Relaxed structures: P-3m1 MgCl2(0001) on Pnnm RuAs2(010)

3 cells of MgCl2(0001) on 2 of RuAs2(010), with [01-10] along [001]; the film is strained by +0.1% and −4.4% in the plane and +2.8% along its normal. The learned potential PET-MAD placed the film on the substrate, for up to three pairs of terminations. DFT then relaxed up to 6 Å on each side of the interface, with the rest of the substrate held and the rest of the film rigid, and the same atoms of each slab alone.

The interface (32 As, 24 Cl, 12 Mg and 16 Ru atoms), relaxed in r2SCAN+rVV10:
84
Lattice="-5.9833 0 0 -2.9917 -5.4274 0 0 0 60.48" pbc="T T F"
As -5.981 -0.903 6.717
As -2.989 -0.903 6.717
Ru -4.487 -2.639 7.661
Ru -1.495 -2.639 7.661
As -5.976 -4.468 8.374
As -2.985 -4.468 8.374
As -4.481 -1.778 9.842
As -1.49 -1.778 9.842
Ru -8.969 -5.418 10.656
Ru -5.977 -5.418 10.656
As -7.473 -3.654 11.485
As -4.481 -3.654 11.485
As -5.983 -0.925 12.915
As -2.992 -0.925 12.915
Ru -4.487 -2.714 13.742
Ru -1.496 -2.714 13.742
As -5.983 -4.502 14.569
As -2.992 -4.502 14.569
As -4.487 -1.789 16.011
As -1.496 -1.789 16.011
Ru -2.992 0 16.838
Ru 0 0 16.838
As -7.479 -3.639 17.665
As -4.487 -3.639 17.665
As -5.983 -0.925 19.108
As -2.992 -0.925 19.108
Ru -4.487 -2.714 19.935
Ru -1.496 -2.714 19.935
As -5.983 -4.502 20.762
As -2.992 -4.502 20.762
As -4.487 -1.789 22.204
As -1.496 -1.789 22.204
Ru -2.992 0 23.031
Ru 0 0 23.031
As -7.479 -3.639 23.858
As -4.487 -3.639 23.858
As -5.982 -0.948 25.294
As -2.99 -0.944 25.297
Ru -4.485 -2.715 26.119
Ru -1.496 -2.715 26.119
As -5.983 -4.496 26.944
As -2.991 -4.503 26.937
As -4.482 -1.793 28.415
As -1.501 -1.794 28.416
Ru -5.984 -5.353 29.093
Ru -2.991 -5.373 29.081
As -7.494 -3.646 30.085
As -4.475 -3.647 30.083
Cl -3.019 -5.165 33.275
Cl -6.015 -3.34 33.326
Cl -3.017 -1.525 33.264
Mg -6.996 -5.157 34.691
Mg -3.998 -3.341 34.676
Mg -1.017 -1.532 34.694
Cl -4.983 -5.154 36.087
Cl -2.006 -3.344 36.087
Cl -4.981 -1.532 36.087
Cl -2.929 -5.155 39.195
Cl -5.921 -3.346 39.195
Cl -2.929 -1.537 39.195
Mg -6.904 -5.155 40.596
Mg -3.913 -3.346 40.596
Mg -0.921 -1.537 40.596
Cl -4.897 -5.156 41.996
Cl -1.905 -3.347 41.996
Cl -4.897 -1.538 41.996
Cl -2.929 -5.155 45.204
Cl -5.921 -3.346 45.204
Cl -2.929 -1.537 45.204
Mg -6.904 -5.155 46.605
Mg -3.913 -3.346 46.605
Mg -0.921 -1.537 46.605
Cl -4.897 -5.156 48.005
Cl -1.905 -3.347 48.005
Cl -4.897 -1.538 48.005
Cl -8.826 -5.158 51.12
Cl -5.834 -3.349 51.12
Cl -2.842 -1.54 51.12
Mg -6.818 -5.159 52.512
Mg -3.826 -3.35 52.512
Mg -6.818 -1.54 52.512
Cl -4.807 -5.159 53.916
Cl -7.799 -3.35 53.916
Cl -4.807 -1.541 53.916

The strained slab of P-3m1 MgCl2(0001) alone (24 Cl and 12 Mg atoms), relaxed in r2SCAN+rVV10:
36
Lattice="-5.9833 0 0 -2.9917 -5.4274 0 0 0 34.56" pbc="T T F"
Cl -3.032 -5.16 6.977
Cl -6.023 -3.352 6.978
Cl -3.032 -1.544 6.976
Mg -7.006 -5.159 8.384
Mg -4.016 -3.35 8.385
Mg -1.024 -1.541 8.385
Cl -4.996 -5.162 9.78
Cl -2.005 -3.353 9.779
Cl -4.997 -1.542 9.779
Cl -2.934 -5.163 12.863
Cl -5.926 -3.354 12.863
Cl -2.934 -1.545 12.863
Mg -6.91 -5.163 14.264
Mg -3.918 -3.354 14.264
Mg -0.926 -1.545 14.264
Cl -4.902 -5.164 15.664
Cl -1.911 -3.355 15.664
Cl -4.902 -1.546 15.664
Cl -2.934 -5.163 18.872
Cl -5.926 -3.354 18.872
Cl -2.934 -1.545 18.872
Mg -6.91 -5.163 20.273
Mg -3.918 -3.354 20.273
Mg -0.926 -1.545 20.273
Cl -4.902 -5.164 21.673
Cl -1.911 -3.355 21.673
Cl -4.902 -1.546 21.673
Cl -2.848 -5.166 24.787
Cl -5.839 -3.357 24.787
Cl -2.848 -1.548 24.787
Mg -6.823 -5.167 26.18
Mg -3.831 -3.357 26.18
Mg -6.823 -1.548 26.18
Cl -4.813 -5.167 27.584
Cl -7.804 -3.358 27.584
Cl -4.813 -1.549 27.584
